Relaxed structures from a DFT study of these cases:
- atomic S on the Mo(110) surface; 1.8 S atoms/nm²
- subsurface interstitial S under the Mo(110) surface; 1.8 S atoms/nm²

They can include metastable forms, forms that only their symmetry keeps from distorting, and reference structures, such as a clean host or a free molecule. Many lattices were held, and may come from another functional. Learned potentials proposed many of the starting structures, and made any amorphous part.

A slab (48 Mo and 1 S atoms), relaxed in rev-vdW-DF2 with the first 16 atoms held:
49
Lattice="7.7127 0 0 -2.5709 7.2716 0 0 0 24.6" pbc="T T F"
Mo 0 0 5.5
Mo 2.571 0.909 5.5
Mo 5.142 1.818 5.5
Mo 0 2.727 5.5
Mo 2.571 3.636 5.5
Mo 5.142 4.545 5.5
Mo 0 5.454 5.5
Mo 2.571 6.363 5.5
Mo 3.856 0 7.727
Mo 6.427 0.909 7.727
Mo 1.286 1.818 7.727
Mo 3.856 2.727 7.727
Mo -1.286 3.636 7.727
Mo 1.286 4.545 7.727
Mo 3.856 5.454 7.727
Mo -1.286 6.363 7.727
Mo 0 0 9.956
Mo 2.571 0.911 9.962
Mo 5.142 1.817 9.952
Mo 0.002 2.728 9.962
Mo 2.571 3.636 9.955
Mo 5.14 4.543 9.962
Mo 0 5.454 9.952
Mo 2.57 6.36 9.962
Mo 3.856 0 12.171
Mo 6.426 0.909 12.188
Mo 1.286 1.818 12.19
Mo 3.856 2.726 12.199
Mo -1.286 3.635 12.171
Mo 1.285 4.544 12.199
Mo 3.856 5.453 12.19
Mo -1.284 6.361 12.188
Mo 0 0 14.417
Mo 2.561 0.898 14.445
Mo 5.114 1.836 14.382
Mo -0.006 2.713 14.445
Mo 5.147 4.557 14.445
Mo 0.027 5.434 14.382
Mo 2.581 6.372 14.445
Mo 2.571 3.635 14.453
Mo 3.859 2.724 16.547
Mo 1.282 4.546 16.546
Mo 3.856 0 16.558
Mo 6.355 0.958 16.563
Mo 1.272 1.799 16.635
Mo -1.286 3.635 16.558
Mo 3.869 5.471 16.635
Mo -1.215 6.311 16.563
S 0.006 0.008 18.282

A slab (48 Mo and 1 S atoms), relaxed in rev-vdW-DF2 with the first 16 atoms held:
49
Lattice="7.7127 0 0 -2.5709 7.2716 0 0 0 24.6" pbc="T T F"
Mo 0 0 5.5
Mo 2.571 0.909 5.5
Mo 5.142 1.818 5.5
Mo 0 2.727 5.5
Mo 2.571 3.636 5.5
Mo 5.142 4.545 5.5
Mo 0 5.454 5.5
Mo 2.571 6.363 5.5
Mo 3.856 0 7.727
Mo 6.427 0.909 7.727
Mo 1.286 1.818 7.727
Mo 3.856 2.727 7.727
Mo -1.286 3.636 7.727
Mo 1.286 4.545 7.727
Mo 3.856 5.454 7.727
Mo -1.286 6.363 7.727
Mo 0.006 2.731 9.947
Mo 2.578 3.631 9.945
Mo 2.57 6.355 9.947
Mo 7.7 0.009 9.974
Mo 2.569 0.913 9.96
Mo 5.143 1.817 9.965
Mo 5.138 4.545 9.96
Mo -0.006 5.458 9.963
Mo 6.413 0.919 12.162
Mo 1.285 1.82 12.191
Mo 3.863 2.722 12.205
Mo -1.254 3.645 12.162
Mo 1.286 4.544 12.163
Mo 3.854 5.454 12.191
Mo -1.288 6.364 12.174
Mo 1.287 7.239 12.162
Mo 2.583 0.888 14.426
S 4.793 2.065 14.397
Mo -0.01 2.751 14.412
Mo 2.509 3.68 14.437
Mo 5.166 4.54 14.426
Mo 0.017 5.442 14.393
Mo 2.545 6.364 14.412
Mo -2.564 7.267 14.364
Mo 6.351 0.963 16.455
Mo 3.836 2.741 16.505
Mo 1.26 1.836 16.621
Mo -1.238 3.692 16.578
Mo 1.245 4.574 16.605
Mo 3.831 5.471 16.621
Mo -1.319 6.386 16.583
Mo 1.248 7.209 16.578
Mo 7.568 0.103 18.291

A slab (48 Mo and 1 S atoms), relaxed in rev-vdW-DF2 with the first 16 atoms held:
49
Lattice="7.7127 0 0 -2.5709 7.2716 0 0 0 24.6" pbc="T T F"
Mo 0 0 5.5
Mo 2.571 0.909 5.5
Mo 5.142 1.818 5.5
Mo 0 2.727 5.5
Mo 2.571 3.636 5.5
Mo 5.142 4.545 5.5
Mo 0 5.454 5.5
Mo 2.571 6.363 5.5
Mo 3.856 0 7.727
Mo 6.427 0.909 7.727
Mo 1.286 1.818 7.727
Mo 3.856 2.727 7.727
Mo -1.286 3.636 7.727
Mo 1.286 4.545 7.727
Mo 3.856 5.454 7.727
Mo -1.286 6.363 7.727
Mo 2.567 0.916 9.941
Mo 5.146 1.817 9.96
Mo 0.005 2.716 9.964
Mo 2.58 3.636 9.956
Mo 5.156 4.537 9.951
Mo 0.003 5.454 9.963
Mo 2.577 6.361 9.952
Mo -2.567 7.266 9.957
Mo 1.243 4.493 12.149
Mo 3.836 0.035 12.17
Mo 6.463 0.958 12.195
Mo 1.288 1.82 12.18
Mo 3.855 2.72 12.201
Mo 6.419 3.642 12.198
Mo 3.88 5.455 12.161
Mo -1.29 6.367 12.2
S 2.361 6.109 13.853
Mo 0.004 0.012 14.406
Mo 2.563 3.663 14.42
Mo 5.22 4.489 14.419
Mo 2.529 0.941 14.516
Mo 5.141 1.763 14.472
Mo -0.006 2.727 14.471
Mo 0.046 5.474 14.492
Mo 3.319 5.876 16.019
Mo 1.212 1.895 16.605
Mo 3.809 2.944 16.612
Mo 6.388 3.682 16.643
Mo -1.492 6.35 16.62
Mo 3.649 0.145 16.657
Mo 6.346 1.092 16.697
Mo 1.094 4.563 16.732
Mo 4.464 5.031 17.979

A slab (48 Mo and 1 S atoms), relaxed in rev-vdW-DF2 with the first 16 atoms held:
49
Lattice="7.7127 0 0 -2.5709 7.2716 0 0 0 24.6" pbc="T T F"
Mo 0 0 5.5
Mo 2.571 0.909 5.5
Mo 5.142 1.818 5.5
Mo 0 2.727 5.5
Mo 2.571 3.636 5.5
Mo 5.142 4.545 5.5
Mo 0 5.454 5.5
Mo 2.571 6.363 5.5
Mo 3.856 0 7.727
Mo 6.427 0.909 7.727
Mo 1.286 1.818 7.727
Mo 3.856 2.727 7.727
Mo -1.286 3.636 7.727
Mo 1.286 4.545 7.727
Mo 3.856 5.454 7.727
Mo -1.286 6.363 7.727
Mo 2.617 0.876 9.903
Mo 5.095 4.578 9.903
Mo 5.133 1.822 9.978
Mo 0 2.727 9.967
Mo 2.58 3.632 9.978
Mo -0.007 5.461 9.977
Mo 2.571 6.363 9.972
Mo -2.564 7.265 9.978
Mo 1.733 1.502 12.213
Mo 5.98 3.952 12.213
Mo 6.393 0.86 12.276
S 0 2.727 12.339
Mo 3.856 2.727 12.262
Mo 1.32 4.594 12.276
Mo 3.776 5.51 12.255
Mo -1.285 6.363 12.262
Mo 1.366 7.215 12.255
Mo 2.601 0.888 14.621
Mo 5.125 1.819 14.573
Mo 0 2.727 14.648
Mo 2.588 3.635 14.573
Mo 5.112 4.566 14.621
Mo -0.006 5.47 14.573
Mo 2.571 6.363 14.573
Mo -2.564 7.256 14.573
Mo 6.428 0.912 16.701
Mo 1.29 1.815 16.736
Mo 3.856 2.727 16.713
Mo 6.422 3.64 16.736
Mo 1.283 4.543 16.701
Mo 3.847 5.46 16.709
Mo -1.286 6.363 16.712
Mo 1.294 7.266 16.709

A slab (48 Mo and 1 S atoms), relaxed in rev-vdW-DF2 with the first 16 atoms held:
49
Lattice="7.7127 0 0 -2.5709 7.2716 0 0 0 24.6" pbc="T T F"
Mo 0 0 5.5
Mo 2.571 0.909 5.5
Mo 5.142 1.818 5.5
Mo 0 2.727 5.5
Mo 2.571 3.636 5.5
Mo 5.142 4.545 5.5
Mo 0 5.454 5.5
Mo 2.571 6.363 5.5
Mo 3.856 0 7.727
Mo 6.427 0.909 7.727
Mo 1.286 1.818 7.727
Mo 3.856 2.727 7.727
Mo -1.286 3.636 7.727
Mo 1.286 4.545 7.727
Mo 3.856 5.454 7.727
Mo -1.286 6.363 7.727
Mo 2.569 3.634 9.949
Mo 0.001 0.001 9.959
Mo 2.572 0.912 9.96
Mo 5.144 1.816 9.963
Mo 0.003 2.729 9.96
Mo 5.14 4.546 9.956
Mo -0.002 5.455 9.963
Mo 2.572 6.361 9.956
Mo 3.845 0.008 12.184
Mo 6.423 0.91 12.181
Mo 1.288 1.821 12.199
Mo 3.865 2.724 12.189
Mo -1.274 3.627 12.184
Mo 1.28 4.552 12.189
Mo 3.853 5.449 12.179
Mo -1.283 6.359 12.181
Mo 5.119 1.833 14.4
Mo 2.592 3.666 14.385
Mo 5.171 4.539 14.431
Mo 0.021 5.437 14.4
Mo 2.556 6.389 14.431
Mo 5.123 7.245 14.367
Mo 2.549 0.904 14.476
Mo 0.003 2.705 14.477
Mo 3.891 2.773 16.512
Mo 1.318 4.592 16.512
Mo 6.426 0.889 16.567
S 1.484 2.097 16.647
Mo 6.414 3.636 16.607
Mo 3.868 5.47 16.601
Mo -1.305 6.356 16.566
Mo 1.29 7.259 16.607
Mo 0.461 0.653 18.186
